Relaxed structures from a DFT study of the reaction O-H* + O-Hf(NMe2)3* → (O)2Hf(NMe2)2* + HNMe2 (later ligand exchange; following O-H* + Hf(NMe2)4 → O-Hf(NMe2)3* + HNMe2; the grafted Hf is bonded to two O of the surface) on hydroxylated monoclinic HfO2(-111), with 2.3 terminal OH and 2.3 bridging OH per nm²

They can include metastable forms and reference structures, such as a clean host or a free molecule. Learned potentials proposed many of the starting structures, and made any amorphous part.

A slab (C4H22Hf37N2O78), relaxed in r2SCAN+rVV10 with the first 45 atoms held:
143
Lattice="11.8704 0 0 -4.9449 11.0328 0 0 0 27.5" pbc="T T F"
H 5.751 0.775 6.004
H 0.148 4.439 6
H 6.411 8.122 6.001
O 6.536 0.742 6.556
O 0.933 4.409 6.553
O 7.196 8.091 6.554
H 7.313 2.317 6.789
H 1.708 5.995 6.787
H -3.897 9.674 6.787
O 7.827 3.063 7.194
O 2.221 6.74 7.193
O -3.384 10.418 7.194
O 10.59 0.437 7.717
O 4.985 4.115 7.717
O -0.62 7.793 7.717
O 4.18 0.523 7.891
O -1.425 4.201 7.891
O 4.84 7.878 7.891
O 1.743 1.992 8.309
Hf 9.5 2.307 8.263
O 8.008 5.67 8.308
Hf 3.895 5.984 8.263
O 2.403 9.348 8.307
Hf -1.71 9.662 8.263
Hf 6.26 0.164 8.485
O 8.253 0.694 8.528
Hf 3.756 2.563 8.468
Hf 0.655 3.841 8.484
O 2.648 4.372 8.528
Hf -1.849 6.241 8.467
Hf 6.92 7.519 8.484
O -2.957 8.05 8.527
Hf 4.416 9.918 8.467
Hf 0.508 0.409 8.787
Hf 6.774 4.087 8.787
Hf 1.168 7.764 8.787
O 5.817 2.116 9.188
O 0.213 5.793 9.187
O 6.478 9.47 9.187
O -0.556 2.245 9.378
O 5.71 5.923 9.378
O 0.104 9.6 9.378
O 8.502 3.201 9.728
O 2.897 6.879 9.728
O -2.708 10.556 9.728
O 3.696 2.763 10.431
O -1.906 6.464 10.44
O 4.369 10.134 10.435
O 6.621 0.149 10.787
O 1.003 3.832 10.789
O 7.286 7.515 10.798
O 0.204 0.295 10.94
O 6.463 3.972 10.934
O 0.871 7.655 10.946
Hf 5.494 1.976 11.291
Hf -0.14 5.675 11.329
Hf 6.162 9.328 11.299
Hf -0.266 2.281 11.54
Hf 5.997 5.967 11.518
Hf 0.4 9.632 11.543
O 4.224 0.414 11.608
O -1.387 4.083 11.6
O 4.879 7.77 11.586
O 9.629 1.679 11.691
Hf 8.515 3.489 11.742
O 4.014 5.354 11.672
O -1.572 9.041 11.701
Hf 2.909 7.165 11.755
Hf -2.699 10.85 11.751
Hf 8.366 0.113 11.993
Hf 2.743 3.796 11.972
Hf -2.813 7.465 12.038
O 1.753 1.8 12.344
O 8.021 5.473 12.324
O 2.455 9.143 12.353
O 7.24 1.954 12.509
O 1.618 5.626 12.532
O -3.961 9.305 12.528
O 4.526 2.982 12.835
O -1.073 6.638 12.896
O 5.21 10.348 12.855
O 5.962 6.24 13.544
O -0.274 2.567 13.588
O 0.442 9.942 13.557
O 8.829 3.557 13.926
O 3.214 7.194 13.931
O -2.411 10.932 13.911
O 2.4 3.659 14.073
O 3.086 11.01 14.107
O -3.18 7.328 14.153
Hf 7.668 5.336 14.434
Hf 1.475 1.689 14.51
Hf 2.162 9.028 14.5
O 5.614 1.409 14.782
Hf 7.615 1.94 14.81
Hf 4.478 3.217 14.786
Hf 1.97 5.602 14.797
O 6.266 8.745 14.756
Hf -3.614 9.309 14.819
Hf 5.158 10.55 14.819
O 6.48 3.755 14.922
O -0.086 5.085 14.899
O 0.246 0.098 15.017
Hf -1.099 6.945 15
O 0.922 7.458 14.999
Hf -0.587 10.852 14.99
Hf -1.261 3.424 15.06
Hf 5.044 7.126 15.066
O -1.494 8.99 15.26
O 9.682 1.544 15.364
O 4.053 5.23 15.388
O 3.266 1.682 15.577
O 3.931 9.005 15.591
O 9.266 5.365 15.757
O 0.424 2.686 16.117
O 6.691 6.306 16.052
O 1.089 10.07 16.099
H 0.95 3.433 16.508
H 1.637 10.748 16.532
O 1.799 4.942 16.721
O -3.721 8.701 16.744
O 7.448 1.661 16.799
H 2.65 4.863 17.16
Hf 8.332 6.859 17.183
H 6.636 1.9 17.252
N -1.303 6.99 17.295
H -1.24 4.883 17.63
H -1.235 9.075 17.6
C -0.824 8.167 18.035
H 0.269 8.232 18.008
H 0.227 5.736 18.085
C -0.862 5.81 18.068
H 7.921 4.459 18.458
H -1.234 5.863 19.1
N 7.833 6.473 19.093
H -1.135 8.113 19.088
C 7.703 5.053 19.359
H 6.683 4.787 19.673
H 7.625 8.356 19.974
H 8.398 4.712 20.14
C 7.53 7.301 20.236
H 6.506 7.132 20.6
H 8.212 7.096 21.074

A slab (C4H22Hf37N2O78), relaxed in r2SCAN+rVV10 with the first 45 atoms held:
143
Lattice="11.8704 0 0 -4.9449 11.0328 0 0 0 27.5" pbc="T T F"
H 5.751 0.775 6.004
H 0.148 4.439 6
H 6.411 8.122 6.001
O 6.536 0.742 6.556
O 0.933 4.409 6.553
O 7.196 8.091 6.554
H 7.313 2.317 6.789
H 1.708 5.995 6.787
H -3.897 9.674 6.787
O 7.827 3.063 7.194
O 2.221 6.74 7.193
O -3.384 10.418 7.194
O 10.59 0.437 7.717
O 4.985 4.115 7.717
O -0.62 7.793 7.717
O 4.18 0.523 7.891
O -1.425 4.201 7.891
O 4.84 7.878 7.891
O 1.743 1.992 8.309
Hf 9.5 2.307 8.263
O 8.008 5.67 8.308
Hf 3.895 5.984 8.263
O 2.403 9.348 8.307
Hf -1.71 9.662 8.263
Hf 6.26 0.164 8.485
O 8.253 0.694 8.528
Hf 3.756 2.563 8.468
Hf 0.655 3.841 8.484
O 2.648 4.372 8.528
Hf -1.849 6.241 8.467
Hf 6.92 7.519 8.484
O -2.957 8.05 8.527
Hf 4.416 9.918 8.467
Hf 0.508 0.409 8.787
Hf 6.774 4.087 8.787
Hf 1.168 7.764 8.787
O 5.817 2.116 9.188
O 0.213 5.793 9.187
O 6.478 9.47 9.187
O -0.556 2.245 9.378
O 5.71 5.923 9.378
O 0.104 9.6 9.378
O 8.502 3.201 9.728
O 2.897 6.879 9.728
O -2.708 10.556 9.728
O 3.696 2.744 10.429
O -1.901 6.48 10.438
O 4.367 10.148 10.434
O 6.608 0.136 10.803
O 1.008 3.835 10.781
O 7.292 7.51 10.794
O 0.2 0.298 10.942
O 6.469 3.978 10.941
O 0.866 7.671 10.948
Hf 5.498 1.973 11.294
Hf -0.135 5.676 11.318
Hf 6.156 9.329 11.289
Hf -0.267 2.292 11.534
Hf 6.014 5.967 11.537
O -1.393 4.091 11.566
O 4.884 7.763 11.557
Hf 0.388 9.644 11.613
O 4.23 0.405 11.664
O 9.634 1.676 11.691
Hf 8.51 3.494 11.747
O 4.037 5.342 11.673
Hf 2.918 7.142 11.712
O -1.57 9.051 11.739
Hf -2.707 10.854 11.757
Hf 8.367 0.136 11.995
Hf 2.75 3.793 11.963
Hf -2.821 7.467 12.034
O 1.756 1.803 12.335
O 8.041 5.475 12.34
O 2.469 9.133 12.312
O 7.235 1.945 12.493
O 1.633 5.641 12.497
O -3.975 9.311 12.511
O 4.525 2.946 12.842
O -1.064 6.643 12.886
O 5.177 10.305 12.864
O -0.273 2.623 13.557
O 6.011 6.314 13.558
O 0.51 9.945 13.708
O 8.832 3.516 13.886
O 3.261 7.19 13.86
O -2.441 10.93 13.944
O 2.427 3.707 14.036
O -3.208 7.332 14.134
O 3.069 11.015 14.132
Hf 2.238 8.969 14.354
Hf 1.433 1.724 14.483
Hf 7.761 5.367 14.466
Hf 7.625 2.007 14.833
Hf 4.498 3.264 14.787
O 6.47 3.835 14.751
O 0.023 5.071 14.821
Hf 1.993 5.604 14.792
Hf -3.634 9.318 14.8
Hf 5.146 10.572 14.822
O 0.206 0.128 14.912
O 6.262 8.761 14.884
O 5.657 1.432 14.953
Hf -1.095 6.864 14.96
Hf 5.024 7.144 15.05
O 0.985 7.489 15.005
Hf -1.269 3.47 15.063
Hf -0.678 10.991 15.086
O -1.518 8.907 15.226
O 9.699 1.524 15.354
O 4.077 5.269 15.406
O 3.217 1.785 15.503
O -2.359 5.282 15.534
O 3.88 8.988 15.589
O 0.399 2.694 16.107
O 6.691 6.34 16.12
H 0.946 3.431 16.498
H 7.209 7.016 16.584
O 1.798 4.892 16.705
O 7.655 2.495 16.76
O -3.588 9.105 16.789
O -0.548 10.552 16.98
H 2.629 4.793 17.178
H 8.307 2.096 17.34
N -0.911 7.091 17.31
H 0.824 8.338 17.389
Hf -1.769 9.085 17.492
H 1.111 6.647 17.805
H -2.49 5.785 17.858
C 0.399 7.47 17.899
H -0.866 5.107 18.06
C -1.469 6.022 18.152
H 0.286 7.712 18.965
H -1.462 6.318 19.208
H 7.956 8.302 19.517
N -2.026 9.221 19.513
H -0.218 10.231 19.867
C -3.189 8.721 20.218
C -1.068 9.82 20.419
H -3.693 9.52 20.78
H -2.923 7.934 20.94
H -1.518 10.643 20.993
H -0.681 9.091 21.147

A slab (C4H22Hf37N2O78), relaxed in r2SCAN+rVV10 with the first 45 atoms held:
143
Lattice="11.8704 0 0 -4.9449 11.0328 0 0 0 27.5" pbc="T T F"
H 5.751 0.775 6.004
H 0.148 4.439 6
H 6.411 8.122 6.001
O 6.536 0.742 6.556
O 0.933 4.409 6.553
O 7.196 8.091 6.554
H 7.313 2.317 6.789
H 1.708 5.995 6.787
H -3.897 9.674 6.787
O 7.827 3.063 7.194
O 2.221 6.74 7.193
O -3.384 10.418 7.194
O 10.59 0.437 7.717
O 4.985 4.115 7.717
O -0.62 7.793 7.717
O 4.18 0.523 7.891
O -1.425 4.201 7.891
O 4.84 7.878 7.891
O 1.743 1.992 8.309
Hf 9.5 2.307 8.263
O 8.008 5.67 8.308
Hf 3.895 5.984 8.263
O 2.403 9.348 8.307
Hf -1.71 9.662 8.263
Hf 6.26 0.164 8.485
O 8.253 0.694 8.528
Hf 3.756 2.563 8.468
Hf 0.655 3.841 8.484
O 2.648 4.372 8.528
Hf -1.849 6.241 8.467
Hf 6.92 7.519 8.484
O -2.957 8.05 8.527
Hf 4.416 9.918 8.467
Hf 0.508 0.409 8.787
Hf 6.774 4.087 8.787
Hf 1.168 7.764 8.787
O 5.817 2.116 9.188
O 0.213 5.793 9.187
O 6.478 9.47 9.187
O -0.556 2.245 9.378
O 5.71 5.923 9.378
O 0.104 9.6 9.378
O 8.502 3.201 9.728
O 2.897 6.879 9.728
O -2.708 10.556 9.728
O 3.711 2.798 10.436
O -1.906 6.458 10.432
O 4.379 10.134 10.439
O 6.629 0.164 10.804
O 1.008 3.834 10.799
O 7.292 7.535 10.802
O 6.459 3.971 10.945
O 0.86 7.66 10.947
O 0.21 0.294 10.959
Hf 5.496 1.988 11.293
Hf -0.124 5.668 11.327
Hf 6.157 9.324 11.272
O 4.22 0.423 11.524
Hf 5.997 5.979 11.527
O 4.867 7.767 11.549
Hf -0.283 2.295 11.588
O -1.396 4.082 11.557
Hf 0.387 9.645 11.579
O 9.62 1.652 11.696
Hf 8.518 3.487 11.734
O 4.037 5.352 11.735
O -1.592 9.06 11.717
Hf -2.673 10.904 11.737
Hf 2.895 7.166 11.76
Hf 8.361 0.094 12.003
Hf 2.74 3.801 11.99
Hf -2.773 7.438 12.008
O 1.751 1.836 12.344
O 8.016 5.477 12.311
O 2.436 9.147 12.326
O 1.616 5.634 12.521
O 7.226 1.943 12.554
O -3.957 9.32 12.56
O 4.503 2.89 12.883
O -1.064 6.641 12.875
O 5.222 10.235 12.885
O -0.3 2.579 13.618
O 6.016 6.398 13.551
O 0.399 10.006 13.582
O 8.858 3.521 13.819
O 3.147 7.193 13.943
O -2.346 11 13.882
O 2.419 3.711 14.092
O -3.192 7.321 14.13
O 3.067 11.005 14.092
Hf 7.733 5.352 14.417
Hf 1.446 1.749 14.502
Hf 2.134 9.096 14.479
Hf -3.538 9.354 14.577
Hf 7.673 1.992 14.737
O 6.472 3.822 14.723
Hf 4.49 3.266 14.82
Hf 5.22 10.503 14.829
O -0.062 5.047 14.859
Hf 1.917 5.611 14.85
O 0.317 0.081 14.983
Hf -1.219 6.788 15.049
Hf 5.001 7.136 15.063
O 9.733 1.396 15.205
O 5.72 1.505 15.163
Hf -1.395 3.411 15.201
O 0.896 7.507 15.233
O 6.454 8.735 15.17
Hf -0.586 10.954 15.19
O -1.621 9.013 15.315
O 4.076 5.278 15.424
O 9.403 5.252 15.549
O 3.974 8.974 15.527
O 3.252 1.753 15.565
O 1.143 9.973 16.018
O 0.383 2.674 16.15
O 6.633 6.197 16.128
O 8.515 2.958 16.448
H 0.896 3.416 16.559
H 7.186 6.79 16.647
H 8.084 3.724 16.842
O 1.764 4.968 16.766
O -1.072 7.09 17.035
Hf 0.139 8.576 17.14
H 2.583 4.933 17.266
H -2.897 9.647 17.368
N -0.967 10.504 17.438
H 2.06 0.379 17.648
H 5.719 0.561 17.933
C -2.368 10.467 17.864
H 4.203 1.457 18.154
C 4.681 0.473 18.255
H 2.54 9.965 18.395
N 1.381 8.236 18.7
H -2.449 10.285 18.944
H 3.436 8.584 19.044
C 2.472 9.115 19.077
H 0.535 6.384 19.207
H 4.667 0.202 19.319
H 2.277 6.5 19.504
C 1.327 7.055 19.542
H 2.349 9.501 20.099
H 1.147 7.319 20.594

A slab (C4H22Hf37N2O78), relaxed in r2SCAN+rVV10 with the first 45 atoms held:
143
Lattice="11.8704 0 0 -4.9449 11.0328 0 0 0 27.5" pbc="T T F"
H 5.751 0.775 6.004
H 0.148 4.439 6
H 6.411 8.122 6.001
O 6.536 0.742 6.556
O 0.933 4.409 6.553
O 7.196 8.091 6.554
H 7.313 2.317 6.789
H 1.708 5.995 6.787
H -3.897 9.674 6.787
O 7.827 3.063 7.194
O 2.221 6.74 7.193
O -3.384 10.418 7.194
O 10.59 0.437 7.717
O 4.985 4.115 7.717
O -0.62 7.793 7.717
O 4.18 0.523 7.891
O -1.425 4.201 7.891
O 4.84 7.878 7.891
O 1.743 1.992 8.309
Hf 9.5 2.307 8.263
O 8.008 5.67 8.308
Hf 3.895 5.984 8.263
O 2.403 9.348 8.307
Hf -1.71 9.662 8.263
Hf 6.26 0.164 8.485
O 8.253 0.694 8.528
Hf 3.756 2.563 8.468
Hf 0.655 3.841 8.484
O 2.648 4.372 8.528
Hf -1.849 6.241 8.467
Hf 6.92 7.519 8.484
O -2.957 8.05 8.527
Hf 4.416 9.918 8.467
Hf 0.508 0.409 8.787
Hf 6.774 4.087 8.787
Hf 1.168 7.764 8.787
O 5.817 2.116 9.188
O 0.213 5.793 9.187
O 6.478 9.47 9.187
O -0.556 2.245 9.378
O 5.71 5.923 9.378
O 0.104 9.6 9.378
O 8.502 3.201 9.728
O 2.897 6.879 9.728
O -2.708 10.556 9.728
O 3.712 2.776 10.437
O -1.9 6.459 10.425
O 4.355 10.13 10.434
O 6.621 0.172 10.802
O 1.018 3.81 10.794
O 7.276 7.524 10.782
O 0.207 0.302 10.95
O 6.468 3.972 10.945
O 0.858 7.658 10.943
Hf 5.499 1.981 11.291
Hf -0.1 5.642 11.275
Hf 6.147 9.336 11.278
Hf 5.987 5.966 11.532
O 4.217 0.418 11.564
Hf -0.285 2.276 11.597
O -1.381 4.082 11.552
O 4.873 7.768 11.58
Hf 0.398 9.646 11.576
O 9.61 1.671 11.695
Hf 8.524 3.505 11.731
O 4.025 5.348 11.708
O -1.574 9.04 11.725
Hf 2.892 7.19 11.772
Hf -2.684 10.861 11.765
Hf 8.347 0.098 12.012
Hf 2.755 3.791 11.98
Hf -2.841 7.478 11.966
O 8.036 5.498 12.311
O 1.772 1.787 12.378
O 2.403 9.155 12.361
O 1.618 5.626 12.502
O -3.98 9.321 12.518
O 7.237 1.966 12.572
O -1.064 6.62 12.821
O 5.185 10.31 12.837
O 4.549 2.923 12.87
O -0.285 2.563 13.622
O 6.005 6.28 13.554
O 0.385 10.052 13.592
O 8.888 3.584 13.832
O 3.211 7.162 13.916
O -2.38 10.877 13.995
O 2.438 3.69 14.062
O -3.144 7.371 14.069
O 3.052 11.019 14.114
Hf 7.768 5.407 14.438
Hf 1.456 1.696 14.508
Hf 2.047 9.108 14.613
Hf 7.715 2.039 14.741
Hf -3.659 9.315 14.736
Hf 4.527 3.283 14.805
O 6.527 3.856 14.812
O -0.016 5.008 14.828
Hf 1.986 5.585 14.792
Hf -1.057 6.781 14.775
O 6.281 8.719 14.771
Hf 5.13 10.508 14.788
O 0.235 0.08 14.998
Hf 4.98 7.14 15.023
O 0.904 7.397 14.967
O 9.719 1.434 15.196
O 5.764 1.534 15.175
Hf -1.365 3.427 15.199
Hf -0.464 10.97 15.198
O 4.082 5.25 15.446
O -1.467 8.865 15.401
O 3.296 1.773 15.508
O -2.359 5.39 15.553
O 3.924 8.975 15.584
O 6.7 6.361 16.104
O 1.028 9.96 16.072
O 0.408 2.668 16.154
O 8.604 3.049 16.457
H 0.932 3.423 16.523
H 7.208 7.087 16.51
O 1.768 4.974 16.745
H 8.158 3.816 16.831
O -3.679 8.841 16.79
H 2.613 4.903 17.197
Hf -1.857 8.858 17.323
H 1.59 0.32 17.499
N -1.284 10.844 17.682
H 2.661 1.683 17.797
H 1.075 6.766 17.943
C 2.485 0.633 18.042
H -0.704 5.055 17.997
N -1.006 7.141 17.986
H 0.654 8.471 17.97
H 5.025 1.373 18.107
H -2.397 5.58 18.124
H 0.769 10.781 18.179
C 4.827 0.334 18.404
C -1.376 5.81 18.426
C 0.369 7.485 18.37
H 2.279 0.56 19.117
H 4.641 0.335 19.485
H -1.301 5.728 19.519
H 0.489 7.5 19.461
